Relaxed crystal structures

Hf15Ti16FeAl16 (P-3m1), relaxed in r2SCAN:
{"group": "P-3m1", "cell": {"a": 9.291, "c": 11.519}, "sites": [["Hf", "1a", 0, 0, 0], ["Hf", "2c", 0, 0, 0.2526], ["Hf", "3e", 0.5, 0, 0], ["Hf", "3f", 0.5, 0, 0.5], ["Hf", "6i", 0.4987, 0.5013, 0.2514], ["Ti", "2d", "1/3", "2/3", 0.1235], ["Ti", "2d", "1/3", "2/3", 0.6267], ["Ti", "6i", 0.1638, 0.8362, 0.3817], ["Ti", "6i", 0.1666, 0.8334, 0.8733], ["Fe", "1b", 0, 0, 0.5], ["Al", "2d", "1/3", "2/3", 0.3759], ["Al", "2d", "1/3", "2/3", 0.8742], ["Al", "6i", 0.166, 0.834, 0.1264], ["Al", "6i", 0.1671, 0.8329, 0.6251]]}

Hf15Ti16FeAl16 (P-3m1), no spin, relaxed in r2SCAN:
{"group": "P-3m1", "cell": {"a": 9.275, "c": 11.476}, "sites": [["Hf", "1a", 0, 0, 0], ["Hf", "2c", 0, 0, 0.2583], ["Hf", "3e", 0.5, 0, 0], ["Hf", "3f", 0.5, 0, 0.5], ["Hf", "6i", 0.4976, 0.5024, 0.2518], ["Ti", "2d", "1/3", "2/3", 0.1226], ["Ti", "2d", "1/3", "2/3", 0.6265], ["Ti", "6i", 0.1632, 0.8368, 0.3865], ["Ti", "6i", 0.1665, 0.8335, 0.8739], ["Fe", "1b", 0, 0, 0.5], ["Al", "2d", "1/3", "2/3", 0.3766], ["Al", "2d", "1/3", "2/3", 0.8732], ["Al", "6i", 0.1656, 0.8344, 0.1277], ["Al", "6i", 0.1669, 0.8331, 0.6261]]}

CaHf15Ti16Al16 (P-3m1), relaxed in r2SCAN:
{"group": "P-3m1", "cell": {"a": 9.336, "c": 11.645}, "sites": [["Ca", "1a", 0, 0, 0], ["Hf", "1b", 0, 0, 0.5], ["Hf", "2c", 0, 0, 0.2546], ["Hf", "3e", 0.5, 0, 0], ["Hf", "3f", 0.5, 0, 0.5], ["Hf", "6i", 0.4995, 0.5005, 0.2508], ["Ti", "2d", "1/3", "2/3", 0.3751], ["Ti", "2d", "1/3", "2/3", 0.8733], ["Ti", "6i", 0.1668, 0.8332, 0.6242], ["Ti", "6i", 0.1677, 0.8323, 0.1283], ["Al", "2d", "1/3", "2/3", 0.1249], ["Al", "2d", "1/3", "2/3", 0.6243], ["Al", "6i", 0.1669, 0.8331, 0.3757], ["Al", "6i", 0.169, 0.831, 0.8722]]}

TbHf15Ti16Al16 (P-3m1), relaxed in r2SCAN:
{"group": "P-3m1", "cell": {"a": 9.335, "c": 11.639}, "sites": [["Tb", "1a", 0, 0, 0], ["Hf", "1b", 0, 0, 0.5], ["Hf", "2c", 0, 0, 0.2519], ["Hf", "3e", 0.5, 0, 0], ["Hf", "3f", 0.5, 0, 0.5], ["Hf", "6i", 0.4993, 0.5007, 0.251], ["Ti", "2d", "1/3", "2/3", 0.3751], ["Ti", "2d", "1/3", "2/3", 0.8738], ["Ti", "6i", 0.1666, 0.8334, 0.6243], ["Ti", "6i", 0.1681, 0.8319, 0.1287], ["Al", "2d", "1/3", "2/3", 0.1246], ["Al", "2d", "1/3", "2/3", 0.6247], ["Al", "6i", 0.1669, 0.8331, 0.3761], ["Al", "6i", 0.1687, 0.8313, 0.8727]]}

BaHf15Ti16Al16 (P-3m1), no spin, relaxed in r2SCAN:
{"group": "P-3m1", "cell": {"a": 9.345, "c": 11.668}, "sites": [["Ba", "1a", 0, 0, 0], ["Hf", "1b", 0, 0, 0.5], ["Hf", "2c", 0, 0, 0.2538], ["Hf", "3e", 0.5, 0, 0], ["Hf", "3f", 0.5, 0, 0.5], ["Hf", "6i", 0.4963, 0.5037, 0.2513], ["Ti", "2d", "1/3", "2/3", 0.378], ["Ti", "2d", "1/3", "2/3", 0.8722], ["Ti", "6i", 0.1667, 0.8333, 0.625], ["Ti", "6i", 0.1679, 0.8321, 0.1269], ["Al", "2d", "1/3", "2/3", 0.1225], ["Al", "2d", "1/3", "2/3", 0.6263], ["Al", "6i", 0.1668, 0.8332, 0.3765], ["Al", "6i", 0.172, 0.828, 0.8685]]}

Hf15Ti16NiAl16 (P-3m1), no spin, relaxed in r2SCAN:
{"group": "P-3m1", "cell": {"a": 9.28, "c": 11.488}, "sites": [["Hf", "1a", 0, 0, 0], ["Hf", "2c", 0, 0, 0.256], ["Hf", "3e", 0.5, 0, 0], ["Hf", "3f", 0.5, 0, 0.5], ["Hf", "6i", 0.4983, 0.5017, 0.2514], ["Ti", "2d", "1/3", "2/3", 0.1239], ["Ti", "2d", "1/3", "2/3", 0.6263], ["Ti", "6i", 0.1645, 0.8355, 0.3833], ["Ti", "6i", 0.1664, 0.8336, 0.8725], ["Ni", "1b", 0, 0, 0.5], ["Al", "2d", "1/3", "2/3", 0.3761], ["Al", "2d", "1/3", "2/3", 0.8737], ["Al", "6i", 0.1657, 0.8343, 0.127], ["Al", "6i", 0.1668, 0.8332, 0.6243]]}

ScHf15Ti16Al16 (P-3m1), relaxed in r2SCAN:
{"group": "P-3m1", "cell": {"a": 9.314, "c": 11.606}, "sites": [["Sc", "1a", 0, 0, 0], ["Hf", "1b", 0, 0, 0.5], ["Hf", "2c", 0, 0, 0.2506], ["Hf", "3e", 0.5, 0, 0], ["Hf", "3f", 0.5, 0, 0.5], ["Hf", "6i", 0.4997, 0.5003, 0.2502], ["Ti", "2d", "1/3", "2/3", 0.1252], ["Ti", "2d", "1/3", "2/3", 0.6252], ["Ti", "6i", 0.1666, 0.8334, 0.3756], ["Ti", "6i", 0.1672, 0.8328, 0.8737], ["Al", "2d", "1/3", "2/3", 0.3753], ["Al", "2d", "1/3", "2/3", 0.8746], ["Al", "6i", 0.167, 0.833, 0.1254], ["Al", "6i", 0.1668, 0.8332, 0.625]]}

Hf15Ti16CoAl16 (P-3m1), relaxed in r2SCAN:
{"group": "P-3m1", "cell": {"a": 9.288, "c": 11.503}, "sites": [["Hf", "1a", 0, 0, 0], ["Hf", "2c", 0, 0, 0.2547], ["Hf", "3e", 0.5, 0, 0], ["Hf", "3f", 0.5, 0, 0.5], ["Hf", "6i", 0.4978, 0.5022, 0.2516], ["Ti", "2d", "1/3", "2/3", 0.1224], ["Ti", "2d", "1/3", "2/3", 0.6269], ["Ti", "6i", 0.1629, 0.8371, 0.3853], ["Ti", "6i", 0.1667, 0.8333, 0.8741], ["Co", "1b", 0, 0, 0.5], ["Al", "2d", "1/3", "2/3", 0.3764], ["Al", "2d", "1/3", "2/3", 0.8737], ["Al", "6i", 0.1657, 0.8343, 0.1273], ["Al", "6i", 0.1672, 0.8328, 0.6268]]}

Hf15Ti16MnAl16 (P-3m1), relaxed in r2SCAN:
{"group": "P-3m1", "cell": {"a": 9.305, "c": 11.521}, "sites": [["Hf", "1a", 0, 0, 0], ["Hf", "2c", 0, 0, 0.2532], ["Hf", "3e", 0.5, 0, 0], ["Hf", "3f", 0.5, 0, 0.5], ["Hf", "6i", 0.4994, 0.5006, 0.2509], ["Ti", "2d", "1/3", "2/3", 0.1243], ["Ti", "2d", "1/3", "2/3", 0.6258], ["Ti", "6i", 0.1657, 0.8343, 0.3784], ["Ti", "6i", 0.1664, 0.8336, 0.8735], ["Mn", "1b", 0, 0, 0.5], ["Al", "2d", "1/3", "2/3", 0.375], ["Al", "2d", "1/3", "2/3", 0.8745], ["Al", "6i", 0.1663, 0.8337, 0.1259], ["Al", "6i", 0.1667, 0.8333, 0.6239]]}

Hf15Ti16MnAl16 (P-3m1), no spin, relaxed in r2SCAN:
{"group": "P-3m1", "cell": {"a": 9.275, "c": 11.486}, "sites": [["Hf", "1a", 0, 0, 0], ["Hf", "2c", 0, 0, 0.2582], ["Hf", "3e", 0.5, 0, 0], ["Hf", "3f", 0.5, 0, 0.5], ["Hf", "6i", 0.4976, 0.5024, 0.2519], ["Ti", "2d", "1/3", "2/3", 0.1223], ["Ti", "2d", "1/3", "2/3", 0.6262], ["Ti", "6i", 0.1627, 0.8373, 0.3871], ["Ti", "6i", 0.1666, 0.8334, 0.8744], ["Mn", "1b", 0, 0, 0.5], ["Al", "2d", "1/3", "2/3", 0.3765], ["Al", "2d", "1/3", "2/3", 0.8733], ["Al", "6i", 0.1657, 0.8343, 0.1278], ["Al", "6i", 0.1667, 0.8333, 0.6267]]}

YHf15Ti16Al16 (P-3m1), relaxed in r2SCAN:
{"group": "P-3m1", "cell": {"a": 9.334, "c": 11.648}, "sites": [["Y", "1a", 0, 0, 0], ["Hf", "1b", 0, 0, 0.5], ["Hf", "2c", 0, 0, 0.2527], ["Hf", "3e", 0.5, 0, 0], ["Hf", "3f", 0.5, 0, 0.5], ["Hf", "6i", 0.4998, 0.5002, 0.251], ["Ti", "2d", "1/3", "2/3", 0.3747], ["Ti", "2d", "1/3", "2/3", 0.8741], ["Ti", "6i", 0.1667, 0.8333, 0.6241], ["Ti", "6i", 0.1682, 0.8318, 0.1291], ["Al", "2d", "1/3", "2/3", 0.125], ["Al", "2d", "1/3", "2/3", 0.6244], ["Al", "6i", 0.1669, 0.8331, 0.376], ["Al", "6i", 0.1685, 0.8315, 0.8728]]}

SrHf15Ti16Al16 (P-3m1), relaxed in r2SCAN:
{"group": "P-3m1", "cell": {"a": 9.361, "c": 11.667}, "sites": [["Sr", "1a", 0, 0, 0], ["Hf", "1b", 0, 0, 0.5], ["Hf", "2c", 0, 0, 0.255], ["Hf", "3e", 0.5, 0, 0], ["Hf", "3f", 0.5, 0, 0.5], ["Hf", "6i", 0.4979, 0.5021, 0.2513], ["Ti", "2d", "1/3", "2/3", 0.3761], ["Ti", "2d", "1/3", "2/3", 0.8721], ["Ti", "6i", 0.1668, 0.8332, 0.6245], ["Ti", "6i", 0.1687, 0.8313, 0.1309], ["Al", "2d", "1/3", "2/3", 0.124], ["Al", "2d", "1/3", "2/3", 0.6247], ["Al", "6i", 0.167, 0.833, 0.3771], ["Al", "6i", 0.1708, 0.8292, 0.87]]}

SrHf15Ti16Al16 (P-3m1), no spin, relaxed in r2SCAN:
{"group": "P-3m1", "cell": {"a": 9.335, "c": 11.685}, "sites": [["Sr", "1a", 0, 0, 0], ["Hf", "1b", 0, 0, 0.5], ["Hf", "2c", 0, 0, 0.2553], ["Hf", "3e", 0.5, 0, 0], ["Hf", "3f", 0.5, 0, 0.5], ["Hf", "6i", 0.4988, 0.5012, 0.2514], ["Ti", "2d", "1/3", "2/3", 0.3753], ["Ti", "2d", "1/3", "2/3", 0.8732], ["Ti", "6i", 0.1667, 0.8333, 0.6242], ["Ti", "6i", 0.1684, 0.8316, 0.1299], ["Al", "2d", "1/3", "2/3", 0.124], ["Al", "2d", "1/3", "2/3", 0.6247], ["Al", "6i", 0.167, 0.833, 0.3764], ["Al", "6i", 0.1703, 0.8297, 0.8707]]}
